Relaxed structures from a DFT study of the reaction ScCl3* + Al* → ScCl2* + AlCl* on Al/Sc-terminated Al3Sc(111) precovered with 16.4 Al per nm²

They can include metastable forms and reference structures, such as a clean host or a free molecule. Learned potentials proposed many of the starting structures, and made any amorphous part.

A slab (Al67Sc16), relaxed in rev-vdW-DF2 with the first 32 atoms held:
83
Lattice="11.5808 0 0 -5.7904 10.0292 0 0 0 27.5" pbc="T T F"
Sc 0 0 6
Al 2.895 0 6
Sc 5.79 0 6
Al 8.686 0 6
Al -1.448 2.507 6
Al 1.448 2.507 6
Al 4.343 2.507 6
Al 7.238 2.507 6
Sc -2.895 5.015 6
Al 0 5.015 6
Sc 2.895 5.015 6
Al 5.79 5.015 6
Al -4.343 7.522 6
Al -1.448 7.522 6
Al 1.448 7.522 6
Al 4.343 7.522 6
Al 1.448 0.836 8.364
Al 4.343 0.836 8.364
Al 7.238 0.836 8.364
Al 10.133 0.836 8.364
Sc 0 3.343 8.364
Al 2.895 3.343 8.364
Sc 5.79 3.343 8.364
Al 8.686 3.343 8.364
Al -1.448 5.85 8.364
Al 1.448 5.85 8.364
Al 4.343 5.85 8.364
Al 7.238 5.85 8.364
Sc -2.895 8.358 8.364
Al 0 8.358 8.364
Sc 2.895 8.358 8.364
Al 5.79 8.358 8.364
Al -0.004 1.666 10.748
Al 5.785 1.682 10.712
Sc 8.68 1.661 10.725
Al 1.414 4.184 10.739
Al 4.325 4.194 10.691
Al 2.888 6.725 10.739
Sc 5.79 6.684 10.75
Al -1.474 9.186 10.719
Al 1.449 9.195 10.718
Sc 2.873 1.694 10.754
Al -1.458 4.187 10.766
Al 7.255 4.178 10.766
Al -2.903 6.683 10.768
Sc 0.006 6.698 10.777
Al -4.351 9.194 10.777
Al 4.36 9.2 10.763
Sc 5.761 -0.001 13.005
Al -1.448 2.518 13.045
Sc 2.891 5.053 13.032
Al 2.92 0.017 13.066
Al 4.36 2.522 13.068
Al 0.012 5.035 13.143
Al 5.759 4.956 13.07
Al -1.469 7.52 13.117
Al 4.315 7.565 13.143
Al 2.862 9.995 13.111
Sc 0.03 0.02 13.246
Al 1.476 2.542 13.211
Al 7.209 2.474 13.237
Sc 8.66 5.006 13.247
Al 7.215 7.513 13.223
Al 1.424 7.552 13.358
Al 4.548 1.179 15.427
Al -0.14 2.165 15.427
Al 8.877 2.832 15.43
Al 4.188 3.907 15.382
Al 7.209 0.552 15.474
Al 1.529 4.297 15.509
Al -2.852 6.914 15.55
Al -0.685 8.561 15.467
Al 6.388 5.571 15.59
Al 3.551 6.569 15.552
Al 5.741 8.117 15.593
Al -3.481 9.488 15.587
Al 9.726 0.089 15.691
Al -1.006 4.89 15.707
Al 1.047 6.814 16.258
Al 6.48 2.978 16.439
Al 2.277 1.982 16.586
Al 0.285 0.184 17.238
Al 8.405 4.826 17.214
